Relaxed structures: amorphous Ba0.8Be0.2O1 on 4H-SiC

The learned potential PET-MAD made the insulator by melting and quenching. DFT then relaxed each cell, the stacks only partly.

A periodic stack with two interfaces, and hydrogen caps where the channel is cut (Ba36Be9C120H24O57Si120), relaxed in r2SCAN:
366
Lattice="9.2284 5.328 0 -9.2284 5.328 0 0 0 55.2995" pbc="T T T"
Si -4.625 2.679 0.004
Si 3.108 5.38 0.021
Si 1.576 7.964 0.024
C -3.068 7.124 0.518
C -3.09 1.791 0.633
C 3.072 1.791 0.61
C -1.532 4.44 0.562
C 1.555 4.438 0.579
C -4.632 4.474 0.563
C 4.63 4.451 0.593
C 0.01 7.099 0.585
Si -0.002 10.643 0.553
C -0.009 1.779 0.688
C 7.674 4.434 0.661
C 3.09 7.121 0.702
C 1.542 9.744 0.672
Si -3.075 7.102 2.448
Si -3.087 1.782 2.503
Si 3.086 1.783 2.487
Si -1.543 4.444 2.467
Si 1.546 4.44 2.481
Si 4.614 4.442 2.482
Si -4.612 4.453 2.47
Si 0 7.093 2.483
Si 3.079 7.101 2.538
Si -0.001 1.792 2.576
Si 7.672 4.429 2.565
Si 1.553 9.754 2.575
C -1.538 0.888 3.142
C 1.538 0.888 3.142
C -6.152 3.552 3.142
C -3.076 3.552 3.142
C 0 3.552 3.142
C 3.076 3.552 3.142
C 6.152 3.552 3.142
C -4.614 6.216 3.142
C -1.538 6.216 3.142
C 1.538 6.216 3.142
C 4.614 6.216 3.142
C 0 8.88 3.142
Si -1.538 0.888 5.036
Si 1.538 0.888 5.036
Si -6.152 3.552 5.036
Si -3.076 3.552 5.036
Si 0 3.552 5.036
Si 3.076 3.552 5.036
Si 6.152 3.552 5.036
Si -4.614 6.216 5.036
Si -1.538 6.216 5.036
Si 1.538 6.216 5.036
Si 4.614 6.216 5.036
Si 0 8.88 5.036
C -3.076 1.776 5.666
C 0 1.776 5.666
C 3.076 1.776 5.666
C -7.69 4.44 5.666
C -4.614 4.44 5.666
C -1.538 4.44 5.666
C 1.538 4.44 5.666
C 4.614 4.44 5.666
C 7.69 4.44 5.666
C -3.076 7.104 5.666
C 0 7.104 5.666
C 3.076 7.104 5.666
Si -3.076 1.776 7.554
Si 0 1.776 7.554
Si 3.076 1.776 7.554
Si -7.69 4.44 7.554
Si -4.614 4.44 7.554
Si -1.538 4.44 7.554
Si 1.538 4.44 7.554
Si 4.614 4.44 7.554
Si 7.69 4.44 7.554
Si -3.076 7.104 7.554
Si 0 7.104 7.554
Si 3.076 7.104 7.554
C 0 0 8.178
C -4.614 2.664 8.178
C -1.538 2.664 8.178
C 1.538 2.664 8.178
C 4.614 2.664 8.178
C -6.152 5.328 8.178
C -3.076 5.328 8.178
C 0 5.328 8.178
C 3.076 5.328 8.178
C 6.152 5.328 8.178
C -1.538 7.992 8.178
C 1.538 7.992 8.178
Si 0 0 10.071
Si -4.614 2.664 10.071
Si -1.538 2.664 10.071
Si 1.538 2.664 10.071
Si 4.614 2.664 10.071
Si -6.152 5.328 10.071
Si -3.076 5.328 10.071
Si 0 5.328 10.071
Si 3.076 5.328 10.071
Si 6.152 5.328 10.071
Si -1.538 7.992 10.071
Si 1.538 7.992 10.071
C -3.076 1.776 10.702
C 0 1.776 10.702
C 3.076 1.776 10.702
C -7.69 4.44 10.702
C -4.614 4.44 10.702
C -1.538 4.44 10.702
C 1.538 4.44 10.702
C 4.614 4.44 10.702
C 7.69 4.44 10.702
C -3.076 7.104 10.702
C 0 7.104 10.702
C 3.076 7.104 10.702
H -3.076 1.776 11.772
H 0 1.776 11.772
H 3.076 1.776 11.772
H -7.69 4.44 11.772
H -4.614 4.44 11.772
H -1.538 4.44 11.772
H 1.538 4.44 11.772
H 4.614 4.44 11.772
H 7.69 4.44 11.772
H -3.076 7.104 11.772
H 0 7.104 11.772
H 3.076 7.104 11.772
H -3.076 1.776 15.632
H 0 1.776 15.632
H 3.076 1.776 15.632
H -7.69 4.44 15.632
H -4.614 4.44 15.632
H -1.538 4.44 15.632
H 1.538 4.44 15.632
H 4.614 4.44 15.632
H 7.69 4.44 15.632
H -3.076 7.104 15.632
H 0 7.104 15.632
H 3.076 7.104 15.632
C -3.076 1.776 16.702
C 0 1.776 16.702
C 3.076 1.776 16.702
C -7.69 4.44 16.702
C -4.614 4.44 16.702
C -1.538 4.44 16.702
C 1.538 4.44 16.702
C 4.614 4.44 16.702
C 7.69 4.44 16.702
C -3.076 7.104 16.702
C 0 7.104 16.702
C 3.076 7.104 16.702
Si 0 0 17.333
Si -4.614 2.664 17.333
Si -1.538 2.664 17.333
Si 1.538 2.664 17.333
Si 4.614 2.664 17.333
Si -6.152 5.328 17.333
Si -3.076 5.328 17.333
Si 0 5.328 17.333
Si 3.076 5.328 17.333
Si 6.152 5.328 17.333
Si -1.538 7.992 17.333
Si 1.538 7.992 17.333
C 0 0 19.227
C -4.614 2.664 19.227
C -1.538 2.664 19.227
C 1.538 2.664 19.227
C 4.614 2.664 19.227
C -6.152 5.328 19.227
C -3.076 5.328 19.227
C 0 5.328 19.227
C 3.076 5.328 19.227
C 6.152 5.328 19.227
C -1.538 7.992 19.227
C 1.538 7.992 19.227
Si -3.076 1.776 19.85
Si 0 1.776 19.85
Si 3.076 1.776 19.85
Si -7.69 4.44 19.85
Si -4.614 4.44 19.85
Si -1.538 4.44 19.85
Si 1.538 4.44 19.85
Si 4.614 4.44 19.85
Si 7.69 4.44 19.85
Si -3.076 7.104 19.85
Si 0 7.104 19.85
Si 3.076 7.104 19.85
C -3.076 1.776 21.738
C 0 1.776 21.738
C 3.076 1.776 21.738
C -7.69 4.44 21.738
C -4.614 4.44 21.738
C -1.538 4.44 21.738
C 1.538 4.44 21.738
C 4.614 4.44 21.738
C 7.69 4.44 21.738
C -3.076 7.104 21.738
C 0 7.104 21.738
C 3.076 7.104 21.738
Si -1.538 0.888 22.369
Si 1.538 0.888 22.369
Si -6.152 3.552 22.369
Si -3.076 3.552 22.369
Si 0 3.552 22.369
Si 3.076 3.552 22.369
Si 6.152 3.552 22.369
Si -4.614 6.216 22.369
Si -1.538 6.216 22.369
Si 1.538 6.216 22.369
Si 4.614 6.216 22.369
Si 0 8.88 22.369
C -1.538 0.888 24.262
C 1.538 0.888 24.262
C -6.152 3.552 24.262
C -3.076 3.552 24.262
C 0 3.552 24.262
C 3.076 3.552 24.262
C 6.152 3.552 24.262
C -4.614 6.216 24.262
C -1.538 6.216 24.262
C 1.538 6.216 24.262
C 4.614 6.216 24.262
C 0 8.88 24.262
Si 4.602 4.445 24.844
Si 7.703 4.451 24.834
Si -3.074 7.095 24.814
Si 3.06 1.775 24.883
Si -7.686 4.439 24.923
Si -4.612 4.436 24.889
Si 0.006 7.099 24.868
Si 3.064 7.107 24.874
Si 6.16 7.082 24.908
Si 0.01 1.787 24.966
Si -1.539 4.425 24.953
Si 1.531 4.44 24.96
C 4.588 4.435 26.71
C -3.078 7.1 26.739
C -1.501 9.776 26.686
C -4.599 4.435 26.815
C -1.569 4.412 26.847
C -6.158 7.086 26.802
C -0.006 7.078 26.774
C 3.058 7.109 26.768
C 1.551 9.756 26.788
C 0.019 1.782 26.873
C 1.54 4.471 26.865
C 6.154 7.001 26.892
Si 4.595 2.674 27.039
Si -1.523 8.008 26.989
Si 4.62 7.961 27.08
Si 6.165 5.111 27.46
Si -6.169 5.306 27.496
Si -3.074 5.341 27.522
Si -0.049 5.31 27.539
Si 3.107 5.354 27.489
Si 1.513 7.997 27.475
Si 0.03 10.632 27.474
Si -1.54 2.627 27.576
Si 1.564 2.707 27.573
O 6.214 4.406 28.912
O 3.433 5.515 29.042
O 1.428 7.84 29.047
O -0.085 10.418 29.04
O -6.112 5.375 29.077
O -0.205 5.423 29.119
O -3.216 5.683 29.074
O -1.669 2.543 29.169
O 1.762 2.764 29.162
Ba -1.061 8.301 30.402
Ba 5.468 5.951 30.806
Ba -4.945 7.038 30.79
Ba 2.93 8.834 30.824
Ba 0.255 1.414 30.88
Ba 1.647 5.191 30.893
Ba -1.985 4.418 31.015
O -4.006 3.025 31.791
O 7.731 5.032 31.921
O -2.495 6.852 32.092
O -6.691 5.676 32.214
O 1.352 7.399 32.429
O 3.802 4.818 32.474
O 0.16 3.719 32.762
Be -2.955 7.54 33.414
Ba 0.476 9.553 33.489
Ba 2.436 2.45 33.836
Be -0.624 2.845 33.818
Ba -4.343 4.477 33.867
O -4.329 7.115 33.945
Ba 6.572 5.932 34.076
O -0.118 1.425 34.228
Ba 2.747 6.27 34.184
O -1.94 3.367 34.448
O -1.987 8.304 34.447
Ba -0.8 5.807 34.727
O 4.136 7.955 35.48
Be -1.373 9.004 35.71
O 0.124 8.815 36.005
O 2.609 2.044 36.33
O 7.002 4.744 36.443
Ba -4.043 7.694 36.426
O 1.1 5.75 36.481
O -2.573 5.596 36.715
Ba 0.481 0.65 36.869
Ba -2.954 3.115 36.921
Ba 2.261 7.949 37.3
Ba 1.904 3.845 37.927
Ba -1.015 6.518 38.493
O -0.929 1.961 38.683
O -7.563 4.682 38.874
O 4.213 4.481 39.013
Ba 6.655 5.018 38.987
O 4.499 7.922 39.137
O -3.366 7.697 39.292
Be -1.133 3.288 39.432
Be 4.467 3.028 39.571
O 0.027 4.285 39.687
Ba -4.98 5.291 39.673
O -2.518 3.759 40.004
O 3.24 2.281 40.128
Be -3.52 2.56 40.131
Be 1.578 9.114 40.135
O 0.962 7.667 40.207
Ba 3.333 6.206 40.602
Ba 1.053 1.457 40.773
O 5.803 6.722 41.155
O -7.062 4.434 41.436
Ba -0.891 4.983 41.841
O -0.235 2.779 42.811
Ba 0.783 8.216 42.84
Ba -2.067 1.226 43.386
O 0.651 5.722 43.722
O -0.728 9.854 44.05
Ba 0.702 3.588 44.825
O -0.992 1.763 45.942
Ba -0.244 10.326 46.231
Ba 2.433 6.104 49.223
Ba 6.948 6.49 49.182
O 4.714 5.566 50.1
O 0.768 5.091 50.399
O -3.517 2.686 50.633
O 8.234 5.041 50.599
Be 4.619 6.949 50.892
O 3.155 7.255 51.447
Ba 6.069 3.815 51.949
Ba -1.464 4.05 51.989
Ba 0.289 7.255 51.963
Ba -5.014 4.518 52.077
Ba 2.429 3.921 52.18
Ba -0.143 0.37 52.872
Be 3.181 7.157 53.125
O -3.078 5.272 53.535
O 4.462 2.769 53.561
O 0.09 5.335 53.573
O -1.342 8.219 53.599
O -1.457 2.439 53.69
O 1.306 2.506 53.675
O -6.546 5.37 53.671
O 6.391 5.355 53.667
O 3.154 5.64 53.696
O 4.457 7.946 53.679
O 1.807 7.953 53.7
Si 4.588 2.685 55.178
Si -3.074 5.336 55.169
Si 0.023 5.32 55.204
Si -6.209 5.37 55.246
Si -1.502 8.007 55.211
Si -1.561 2.643 55.281
Si 1.526 2.641 55.272
Si 6.158 5.365 55.257

A periodic stack with two interfaces, and hydrogen caps where the channel is cut (Ba36Be9C120H24O57Si120), relaxed in r2SCAN:
366
Lattice="9.2284 5.328 0 -9.2284 5.328 0 0 0 58.5964" pbc="T T T"
Si -4.627 2.671 -0.001
Si -3.07 5.308 0.047
Si 3.051 5.306 0.023
C 7.643 4.457 0.544
C -3.084 1.801 0.608
C 0.014 1.762 0.552
C -1.512 4.441 0.596
C 1.532 4.425 0.627
C 4.6 4.432 0.619
C -7.663 4.452 0.639
C -6.14 7.086 0.648
C -3.064 7.106 0.608
C -0.028 7.112 0.617
Si 1.538 7.979 0.562
C -4.614 4.425 0.658
C 3.082 7.086 0.7
Si -3.07 1.784 2.488
Si -0.004 1.776 2.465
Si -4.61 4.437 2.52
Si -1.529 4.432 2.484
Si 1.535 4.428 2.503
Si 4.614 4.432 2.498
Si 7.668 4.447 2.462
Si -6.146 7.1 2.512
Si -3.075 7.112 2.491
Si -0.024 7.096 2.549
Si -7.682 4.462 2.561
Si 3.092 7.093 2.587
C -1.538 0.888 3.142
C 1.538 0.888 3.142
C -6.152 3.552 3.142
C -3.076 3.552 3.142
C 0 3.552 3.142
C 3.076 3.552 3.142
C 6.152 3.552 3.142
C -4.614 6.216 3.142
C -1.538 6.216 3.142
C 1.538 6.216 3.142
C 4.614 6.216 3.142
C 0 8.88 3.142
Si -1.538 0.888 5.036
Si 1.538 0.888 5.036
Si -6.152 3.552 5.036
Si -3.076 3.552 5.036
Si 0 3.552 5.036
Si 3.076 3.552 5.036
Si 6.152 3.552 5.036
Si -4.614 6.216 5.036
Si -1.538 6.216 5.036
Si 1.538 6.216 5.036
Si 4.614 6.216 5.036
Si 0 8.88 5.036
C -3.076 1.776 5.666
C 0 1.776 5.666
C 3.076 1.776 5.666
C -7.69 4.44 5.666
C -4.614 4.44 5.666
C -1.538 4.44 5.666
C 1.538 4.44 5.666
C 4.614 4.44 5.666
C 7.69 4.44 5.666
C -3.076 7.104 5.666
C 0 7.104 5.666
C 3.076 7.104 5.666
Si -3.076 1.776 7.554
Si 0 1.776 7.554
Si 3.076 1.776 7.554
Si -7.69 4.44 7.554
Si -4.614 4.44 7.554
Si -1.538 4.44 7.554
Si 1.538 4.44 7.554
Si 4.614 4.44 7.554
Si 7.69 4.44 7.554
Si -3.076 7.104 7.554
Si 0 7.104 7.554
Si 3.076 7.104 7.554
C 0 0 8.178
C -4.614 2.664 8.178
C -1.538 2.664 8.178
C 1.538 2.664 8.178
C 4.614 2.664 8.178
C -6.152 5.328 8.178
C -3.076 5.328 8.178
C 0 5.328 8.178
C 3.076 5.328 8.178
C 6.152 5.328 8.178
C -1.538 7.992 8.178
C 1.538 7.992 8.178
Si 0 0 10.071
Si -4.614 2.664 10.071
Si -1.538 2.664 10.071
Si 1.538 2.664 10.071
Si 4.614 2.664 10.071
Si -6.152 5.328 10.071
Si -3.076 5.328 10.071
Si 0 5.328 10.071
Si 3.076 5.328 10.071
Si 6.152 5.328 10.071
Si -1.538 7.992 10.071
Si 1.538 7.992 10.071
C -3.076 1.776 10.702
C 0 1.776 10.702
C 3.076 1.776 10.702
C -7.69 4.44 10.702
C -4.614 4.44 10.702
C -1.538 4.44 10.702
C 1.538 4.44 10.702
C 4.614 4.44 10.702
C 7.69 4.44 10.702
C -3.076 7.104 10.702
C 0 7.104 10.702
C 3.076 7.104 10.702
H -3.076 1.776 11.772
H 0 1.776 11.772
H 3.076 1.776 11.772
H -7.69 4.44 11.772
H -4.614 4.44 11.772
H -1.538 4.44 11.772
H 1.538 4.44 11.772
H 4.614 4.44 11.772
H 7.69 4.44 11.772
H -3.076 7.104 11.772
H 0 7.104 11.772
H 3.076 7.104 11.772
H -3.076 1.776 15.632
H 0 1.776 15.632
H 3.076 1.776 15.632
H -7.69 4.44 15.632
H -4.614 4.44 15.632
H -1.538 4.44 15.632
H 1.538 4.44 15.632
H 4.614 4.44 15.632
H 7.69 4.44 15.632
H -3.076 7.104 15.632
H 0 7.104 15.632
H 3.076 7.104 15.632
C -3.076 1.776 16.702
C 0 1.776 16.702
C 3.076 1.776 16.702
C -7.69 4.44 16.702
C -4.614 4.44 16.702
C -1.538 4.44 16.702
C 1.538 4.44 16.702
C 4.614 4.44 16.702
C 7.69 4.44 16.702
C -3.076 7.104 16.702
C 0 7.104 16.702
C 3.076 7.104 16.702
Si 0 0 17.333
Si -4.614 2.664 17.333
Si -1.538 2.664 17.333
Si 1.538 2.664 17.333
Si 4.614 2.664 17.333
Si -6.152 5.328 17.333
Si -3.076 5.328 17.333
Si 0 5.328 17.333
Si 3.076 5.328 17.333
Si 6.152 5.328 17.333
Si -1.538 7.992 17.333
Si 1.538 7.992 17.333
C 0 0 19.227
C -4.614 2.664 19.227
C -1.538 2.664 19.227
C 1.538 2.664 19.227
C 4.614 2.664 19.227
C -6.152 5.328 19.227
C -3.076 5.328 19.227
C 0 5.328 19.227
C 3.076 5.328 19.227
C 6.152 5.328 19.227
C -1.538 7.992 19.227
C 1.538 7.992 19.227
Si -3.076 1.776 19.85
Si 0 1.776 19.85
Si 3.076 1.776 19.85
Si -7.69 4.44 19.85
Si -4.614 4.44 19.85
Si -1.538 4.44 19.85
Si 1.538 4.44 19.85
Si 4.614 4.44 19.85
Si 7.69 4.44 19.85
Si -3.076 7.104 19.85
Si 0 7.104 19.85
Si 3.076 7.104 19.85
C -3.076 1.776 21.738
C 0 1.776 21.738
C 3.076 1.776 21.738
C -7.69 4.44 21.738
C -4.614 4.44 21.738
C -1.538 4.44 21.738
C 1.538 4.44 21.738
C 4.614 4.44 21.738
C 7.69 4.44 21.738
C -3.076 7.104 21.738
C 0 7.104 21.738
C 3.076 7.104 21.738
Si -1.538 0.888 22.369
Si 1.538 0.888 22.369
Si -6.152 3.552 22.369
Si -3.076 3.552 22.369
Si 0 3.552 22.369
Si 3.076 3.552 22.369
Si 6.152 3.552 22.369
Si -4.614 6.216 22.369
Si -1.538 6.216 22.369
Si 1.538 6.216 22.369
Si 4.614 6.216 22.369
Si 0 8.88 22.369
C -1.538 0.888 24.262
C 1.538 0.888 24.262
C -6.152 3.552 24.262
C -3.076 3.552 24.262
C 0 3.552 24.262
C 3.076 3.552 24.262
C 6.152 3.552 24.262
C -4.614 6.216 24.262
C -1.538 6.216 24.262
C 1.538 6.216 24.262
C 4.614 6.216 24.262
C 0 8.88 24.262
Si 4.625 4.44 24.83
Si -3.066 1.78 24.917
Si -0.004 1.778 24.95
Si 3.079 1.779 24.867
Si -4.605 4.428 24.867
Si 1.519 4.436 24.875
Si 7.695 4.449 24.893
Si -3.076 7.098 24.889
Si -0.01 7.107 24.932
Si 3.074 7.11 24.865
Si 1.526 9.759 24.877
Si -1.548 4.448 24.959
C 4.614 4.45 26.7
C 7.693 4.454 26.742
C -3.108 7.099 26.733
C -3.067 1.786 26.795
C 3.087 1.785 26.797
C -4.631 4.397 26.768
C 1.51 4.441 26.802
C -0.027 7.127 26.828
C 3.063 7.109 26.78
C 1.526 9.746 26.804
C 0.014 1.786 26.859
C -1.58 4.457 26.874
Si -6.156 5.316 27.042
Si 3.073 5.322 27.002
Si 4.641 2.693 27.391
Si 6.168 5.34 27.36
Si -1.61 8.015 27.389
Si -1.542 2.668 27.543
Si 1.563 2.673 27.509
Si -3.167 5.367 27.497
Si -0.046 5.363 27.513
Si 4.625 7.946 27.473
Si 1.52 7.962 27.514
Si -0.018 10.644 27.483
O 4.714 2.979 28.968
O 6.096 5.172 28.955
O -1.913 8.113 28.972
O 1.817 2.77 29.092
O -3.539 5.428 29.06
O 0.042 5.388 29.111
O 1.629 7.921 29.118
O 4.567 7.868 29.069
O 0.073 10.488 29.077
O -1.55 2.611 29.16
Be 6.063 3.697 29.607
Ba 2.163 5.422 30.624
Ba 0.428 1.601 30.766
Ba -5.964 3.924 30.77
Ba -1.832 4.751 30.798
Ba -0.384 8.389 30.789
Ba 5.984 6.693 30.872
Ba -5.022 7.233 31.103
O 6.06 3.785 31.219
O 3.59 7.223 32.135
O 0.136 5.991 32.233
O 1.005 10.056 32.311
O -1.313 2.542 32.462
O -4.006 5.339 32.486
O 2.748 3.427 32.584
Ba 4.958 4.426 33.614
Ba 0.585 3.867 33.722
Ba 1.069 7.873 33.84
Ba 8.42 5.736 34.052
Ba -4.323 3.175 34.191
Ba -2.289 6.376 34.23
O -1.791 8.742 34.826
O 5.936 6.36 34.974
Ba -6.08 6.606 35.342
O 0.049 5.639 35.573
O 2.79 8.056 35.597
O 0.507 1.736 35.813
O 4.117 3.549 36.02
O -3.703 5.232 36.085
Ba 2.612 5.78 36.527
Ba -1.482 3.66 36.71
Ba 6.495 4.901 36.874
Be 0.086 0.946 37.109
O 0.213 10.071 37.348
Ba -0.511 7.455 37.364
Be 3.961 3.099 37.509
Ba -6.44 3.949 37.81
O -5.932 7.071 37.836
O -0.771 1.687 38.196
O 4.335 4.135 38.619
O 1.751 7.02 38.554
Ba -3.733 5.902 38.706
O -1.25 4.945 38.8
O -2.457 8.285 39.083
Ba 1.414 3.033 39.309
O -4.561 3.435 39.44
Be 5.727 4.054 39.449
Ba 8.642 5.041 39.937
O 6.141 5.38 40.124
Ba 3.643 6.278 40.236
Ba -2.26 2.82 40.335
Ba -0.347 6.172 40.775
O 0.404 1.688 41.116
O 1.718 4.8 41.22
O -1.268 4.392 42.062
Ba 0.664 3.312 42.887
Ba -6.779 5.08 49.472
O 2.277 8.357 50.627
O -4.979 4.734 50.91
Be -5.685 3.447 51.452
O -8.053 5.842 51.508
Ba -0.938 1.734 51.981
Ba 0.49 8.783 52.277
O 3.731 8.376 52.947
Ba -5.686 6.051 52.983
O 7.903 5.178 53.541
O -0.825 3.471 53.813
Be 3.137 7.261 53.808
O 1.569 7.224 54.041
O 3.158 2.667 54.678
Ba -3.336 2.95 54.807
O -4.128 5.45 54.762
O 4.063 6.368 54.756
Ba 1.714 4.7 54.89
Ba 6.002 3.99 55.056
Ba -1.576 5.845 55.205
Ba 0.081 1.52 55.309
Be 3.196 2.475 56.182
Be -4.521 5.502 56.232
Ba 1.562 8.329 56.229
Be 4.278 6.301 56.367
O -1.524 7.959 56.84
O -1.544 2.664 56.877
O 1.82 2.678 56.95
O -5.957 5.315 56.922
O 0.151 5.474 56.933
O 5.758 5.562 56.907
O -3.213 5.236 57.035
O 3.066 5.506 57.012
O -4.684 7.887 56.956
O 4.348 7.851 56.983
O 0.167 10.37 56.968
Si -1.539 2.668 58.484
Si 0.03 5.32 58.532
Si 6.078 5.384 58.519
Si -1.57 8.012 58.46
Si -0.012 10.62 58.543
Si 1.582 2.653 58.572
Si -6.09 5.338 58.572
Si -4.613 7.974 58.59
